Relaxed crystal structures

Tl2FePdF6 (P4/mmm), relaxed in r2SCAN+U:
{"group": "P4/mmm", "cell": {"a": 4.278, "c": 8.356}, "sites": [["Fe", "1a", 0, 0, 0], ["Pd", "1b", 0, 0, 0.5], ["Tl", "2h", 0.5, 0.5, 0.2438], ["F", "2f", 0, 0.5, 0], ["F", "2e", 0, 0.5, 0.5], ["F", "2g", 0, 0, 0.2377]]}

TlFePdF6 (Pmmm), relaxed in r2SCAN+U:
{"group": "Pmmm", "cell": {"a": 5.872, "b": 5.767, "c": 4.15}, "sites": [["Fe", "1a", 0, 0, 0], ["Pd", "1f", 0.5, 0.5, 0], ["Tl", "1d", 0.5, 0, 0.5], ["F", "1c", 0, 0, 0.5], ["F", "1h", 0.5, 0.5, 0.5], ["F", "4y", 0.2359, 0.2295, 0]]}
